Relaxed crystal structures

Mg2GeS4 (Pnma), relaxed in r2SCAN:
{"group": "Pnma", "cell": {"a": 12.811, "b": 7.451, "c": 6.02}, "sites": [["Mg", "4a", 0, 0, 0], ["Mg", "4c", 0.2308, 0.25, 0.496], ["Ge", "4c", 0.4108, 0.25, 0.9135], ["S", "4c", 0.0687, 0.25, 0.7444], ["S", "4c", 0.4075, 0.25, 0.2773], ["S", "8d", 0.1671, 0.5175, 0.2491]]}
